Relaxed structures from a DFT study of AlCl2 adsorbed on Al-terminated γ-TiAl(110)

They can include metastable forms and reference structures, such as a clean host or a free molecule. Learned potentials proposed many of the starting structures, and made any amorphous part.

A slab (Al49Cl2Ti36), relaxed in rev-vdW-DF2 with the first 48 atoms held:
87
Lattice="12.1905 0 0 -4.0635 11.2331 0 0 0 25" pbc="T T F"
Al 0 1.404 6
Al 4.064 1.404 6
Al 8.127 1.404 6
Al 0 4.212 6
Al 4.064 4.212 6
Al 8.127 4.212 6
Al 0 7.021 6
Al 4.064 7.021 6
Al 8.127 7.021 6
Al 0 9.829 6
Al 4.064 9.829 6
Al 8.127 9.829 6
Ti 2.032 0 7.404
Ti 6.095 0 7.404
Ti 10.159 0 7.404
Ti 2.032 2.808 7.404
Ti 6.095 2.808 7.404
Ti 10.159 2.808 7.404
Ti -2.032 5.617 7.404
Ti 2.032 5.617 7.404
Ti 6.095 5.617 7.404
Ti -2.032 8.425 7.404
Ti 2.032 8.425 7.404
Ti 6.095 8.425 7.404
Al 0 1.404 8.808
Al 4.064 1.404 8.808
Al 8.127 1.404 8.808
Al 0 4.212 8.808
Al 4.064 4.212 8.808
Al 8.127 4.212 8.808
Al 0 7.021 8.808
Al 4.064 7.021 8.808
Al 8.127 7.021 8.808
Al 0 9.829 8.808
Al 4.064 9.829 8.808
Al 8.127 9.829 8.808
Ti 2.032 0 10.212
Ti 6.095 0 10.212
Ti 10.159 0 10.212
Ti 2.032 2.808 10.212
Ti 6.095 2.808 10.212
Ti 10.159 2.808 10.212
Ti -2.032 5.617 10.212
Ti 2.032 5.617 10.212
Ti 6.095 5.617 10.212
Ti -2.032 8.425 10.212
Ti 2.032 8.425 10.212
Ti 6.095 8.425 10.212
Al -0.002 1.4 11.637
Al 4.06 1.395 11.64
Al 8.132 1.415 11.634
Al 0.003 4.216 11.636
Al 4.059 4.202 11.634
Al 8.13 4.221 11.64
Al 0.007 7.026 11.641
Al 4.061 7.011 11.625
Al 8.131 7.02 11.64
Al -0.003 9.829 11.639
Al 4.067 9.839 11.625
Al 8.12 9.823 11.64
Ti 6.123 0.004 13.05
Ti 2.027 2.784 13.044
Ti 6.095 2.808 13.048
Ti 10.165 2.832 13.045
Ti 6.068 5.613 13.05
Ti 2.081 8.425 13.033
Ti 6.048 8.425 13.034
Ti 10.155 0.003 13.051
Ti -2.002 5.642 13.068
Ti 2.036 5.614 13.052
Ti -2.032 8.425 13.075
Ti -2.061 11.206 13.069
Al 8.052 7.017 14.342
Al 0.078 9.832 14.339
Al -0.017 1.406 14.365
Al 4.068 1.387 14.365
Al 8.138 1.421 14.365
Al 0.018 4.211 14.363
Al 4.053 4.195 14.365
Al 8.123 4.229 14.365
Al 0.106 7.016 14.446
Al 4.053 7.013 14.374
Al 4.074 9.838 14.374
Al 8.018 9.834 14.444
Al -2.031 8.437 15.649
Cl -0.637 7.325 16.997
Cl -3.419 9.554 16.998

A slab (Al49Cl2Ti36), relaxed in rev-vdW-DF2 with the first 48 atoms held:
87
Lattice="12.1905 0 0 -4.0635 11.2331 0 0 0 25" pbc="T T F"
Al 0 1.404 6
Al 4.064 1.404 6
Al 8.127 1.404 6
Al 0 4.212 6
Al 4.064 4.212 6
Al 8.127 4.212 6
Al 0 7.021 6
Al 4.064 7.021 6
Al 8.127 7.021 6
Al 0 9.829 6
Al 4.064 9.829 6
Al 8.127 9.829 6
Ti 2.032 0 7.404
Ti 6.095 0 7.404
Ti 10.159 0 7.404
Ti 2.032 2.808 7.404
Ti 6.095 2.808 7.404
Ti 10.159 2.808 7.404
Ti -2.032 5.617 7.404
Ti 2.032 5.617 7.404
Ti 6.095 5.617 7.404
Ti -2.032 8.425 7.404
Ti 2.032 8.425 7.404
Ti 6.095 8.425 7.404
Al 0 1.404 8.808
Al 4.064 1.404 8.808
Al 8.127 1.404 8.808
Al 0 4.212 8.808
Al 4.064 4.212 8.808
Al 8.127 4.212 8.808
Al 0 7.021 8.808
Al 4.064 7.021 8.808
Al 8.127 7.021 8.808
Al 0 9.829 8.808
Al 4.064 9.829 8.808
Al 8.127 9.829 8.808
Ti 2.032 0 10.212
Ti 6.095 0 10.212
Ti 10.159 0 10.212
Ti 2.032 2.808 10.212
Ti 6.095 2.808 10.212
Ti 10.159 2.808 10.212
Ti -2.032 5.617 10.212
Ti 2.032 5.617 10.212
Ti 6.095 5.617 10.212
Ti -2.032 8.425 10.212
Ti 2.032 8.425 10.212
Ti 6.095 8.425 10.212
Al -0.003 1.404 11.64
Al 4.067 1.415 11.624
Al 8.12 1.399 11.64
Al -0.003 4.203 11.64
Al 4.068 4.223 11.634
Al 8.124 4.209 11.636
Al -0.004 7.01 11.634
Al 4.067 7.03 11.64
Al 8.13 7.025 11.637
Al -0.003 9.819 11.624
Al 4.066 9.829 11.639
Al 8.134 9.835 11.64
Ti 2.082 0 13.034
Ti 6.047 0 13.032
Ti 2.032 5.617 13.048
Ti 6.1 5.641 13.045
Ti 10.154 5.593 13.045
Ti 2.004 8.421 13.05
Ti 10.156 0.001 13.075
Ti 2.06 2.812 13.05
Ti 6.091 2.812 13.051
Ti 10.129 2.782 13.069
Ti -2.026 8.422 13.051
Ti 6.124 8.452 13.069
Al 0.078 1.407 14.341
Al 3.986 9.825 14.34
Al 4.075 1.413 14.375
Al 8.018 1.411 14.447
Al 0.004 4.195 14.365
Al 4.074 4.23 14.365
Al 8.109 4.215 14.364
Al -0.01 7.003 14.365
Al 4.059 7.038 14.365
Al 8.145 7.02 14.365
Al -0.009 9.821 14.374
Al 8.233 9.825 14.44
Al 10.157 0.002 15.651
Cl 8.75 1.126 16.984
Cl 7.47 10.133 17.014

A slab (Al49Cl2Ti36), relaxed in rev-vdW-DF2 with the first 48 atoms held:
87
Lattice="12.1905 0 0 -4.0635 11.2331 0 0 0 25" pbc="T T F"
Al 0 1.404 6
Al 4.064 1.404 6
Al 8.127 1.404 6
Al 0 4.212 6
Al 4.064 4.212 6
Al 8.127 4.212 6
Al 0 7.021 6
Al 4.064 7.021 6
Al 8.127 7.021 6
Al 0 9.829 6
Al 4.064 9.829 6
Al 8.127 9.829 6
Ti 2.032 0 7.404
Ti 6.095 0 7.404
Ti 10.159 0 7.404
Ti 2.032 2.808 7.404
Ti 6.095 2.808 7.404
Ti 10.159 2.808 7.404
Ti -2.032 5.617 7.404
Ti 2.032 5.617 7.404
Ti 6.095 5.617 7.404
Ti -2.032 8.425 7.404
Ti 2.032 8.425 7.404
Ti 6.095 8.425 7.404
Al 0 1.404 8.808
Al 4.064 1.404 8.808
Al 8.127 1.404 8.808
Al 0 4.212 8.808
Al 4.064 4.212 8.808
Al 8.127 4.212 8.808
Al 0 7.021 8.808
Al 4.064 7.021 8.808
Al 8.127 7.021 8.808
Al 0 9.829 8.808
Al 4.064 9.829 8.808
Al 8.127 9.829 8.808
Ti 2.032 0 10.212
Ti 6.095 0 10.212
Ti 10.159 0 10.212
Ti 2.032 2.808 10.212
Ti 6.095 2.808 10.212
Ti 10.159 2.808 10.212
Ti -2.032 5.617 10.212
Ti 2.032 5.617 10.212
Ti 6.095 5.617 10.212
Ti -2.032 8.425 10.212
Ti 2.032 8.425 10.212
Ti 6.095 8.425 10.212
Al 0.003 1.408 11.636
Al 4.059 1.393 11.634
Al 8.131 1.414 11.641
Al 0.007 4.218 11.64
Al 4.06 4.202 11.624
Al 8.13 4.213 11.639
Al -0.003 7.021 11.639
Al 4.066 7.031 11.624
Al 8.12 7.015 11.64
Al -0.003 9.82 11.64
Al 4.068 9.84 11.634
Al 8.124 9.825 11.637
Ti 6.095 0 13.048
Ti 10.164 0.024 13.045
Ti 2.08 5.616 13.032
Ti 6.046 5.616 13.033
Ti 2.06 8.429 13.05
Ti -2.037 11.209 13.045
Ti 2.036 2.805 13.051
Ti 6.067 2.805 13.05
Ti 10.189 2.835 13.069
Ti -2.03 5.617 13.076
Ti -2.061 8.398 13.069
Ti 6.09 8.428 13.051
Al 8.05 4.209 14.341
Al 0.078 7.025 14.34
Al 0.018 1.402 14.364
Al 4.053 1.387 14.365
Al 8.123 1.422 14.366
Al 0.109 4.207 14.447
Al 4.052 4.204 14.374
Al 4.073 7.029 14.374
Al 8.02 7.025 14.441
Al 0.004 9.812 14.365
Al 4.074 9.847 14.365
Al 8.109 9.829 14.365
Al -2.03 5.616 15.651
Cl -0.627 4.496 16.988
Cl 8.779 6.72 17.011

A slab (Al49Cl2Ti36), relaxed in rev-vdW-DF2 with the first 48 atoms held:
87
Lattice="12.1905 0 0 -4.0635 11.2331 0 0 0 25" pbc="T T F"
Al 0 1.404 6
Al 4.064 1.404 6
Al 8.127 1.404 6
Al 0 4.212 6
Al 4.064 4.212 6
Al 8.127 4.212 6
Al 0 7.021 6
Al 4.064 7.021 6
Al 8.127 7.021 6
Al 0 9.829 6
Al 4.064 9.829 6
Al 8.127 9.829 6
Ti 2.032 0 7.404
Ti 6.095 0 7.404
Ti 10.159 0 7.404
Ti 2.032 2.808 7.404
Ti 6.095 2.808 7.404
Ti 10.159 2.808 7.404
Ti -2.032 5.617 7.404
Ti 2.032 5.617 7.404
Ti 6.095 5.617 7.404
Ti -2.032 8.425 7.404
Ti 2.032 8.425 7.404
Ti 6.095 8.425 7.404
Al 0 1.404 8.808
Al 4.064 1.404 8.808
Al 8.127 1.404 8.808
Al 0 4.212 8.808
Al 4.064 4.212 8.808
Al 8.127 4.212 8.808
Al 0 7.021 8.808
Al 4.064 7.021 8.808
Al 8.127 7.021 8.808
Al 0 9.829 8.808
Al 4.064 9.829 8.808
Al 8.127 9.829 8.808
Ti 2.032 0 10.212
Ti 6.095 0 10.212
Ti 10.159 0 10.212
Ti 2.032 2.808 10.212
Ti 6.095 2.808 10.212
Ti 10.159 2.808 10.212
Ti -2.032 5.617 10.212
Ti 2.032 5.617 10.212
Ti 6.095 5.617 10.212
Ti -2.032 8.425 10.212
Ti 2.032 8.425 10.212
Ti 6.095 8.425 10.212
Al -0.003 1.39 11.635
Al 4.07 1.416 11.636
Al 8.123 1.404 11.638
Al -0.003 4.195 11.623
Al 4.071 4.224 11.647
Al 8.123 4.223 11.644
Al 0 7.013 11.615
Al 4.062 7.019 11.649
Al 8.13 7.021 11.648
Al 0.004 9.844 11.62
Al 4.064 9.822 11.635
Al 8.122 9.82 11.637
Ti 6.093 0.01 13.047
Ti 2.02 2.796 13.039
Ti 10.161 2.784 13.037
Ti -1.996 5.604 13.034
Ti 1.989 5.601 13.037
Ti -1.973 8.428 13.023
Ti 1.978 8.425 13.019
Ti -2.016 11.231 13.049
Ti 6.082 11.209 13.047
Ti 6.104 2.843 13.062
Ti 6.103 5.668 13.139
Ti 6.091 8.403 13.126
Al 4.007 9.812 14.344
Al 8.177 9.81 14.34
Al 0.001 1.378 14.363
Al 4.067 1.418 14.361
Al 8.122 1.396 14.368
Al -0.007 4.187 14.364
Al 4.034 4.216 14.36
Al 8.163 4.214 14.365
Al 0 7.014 14.375
Al 3.86 6.996 14.446
Al 0.008 9.839 14.366
Al 8.334 6.999 14.451
Al 6.096 7.925 15.649
Cl 4.374 7.37 16.989
Cl 7.829 7.37 16.979
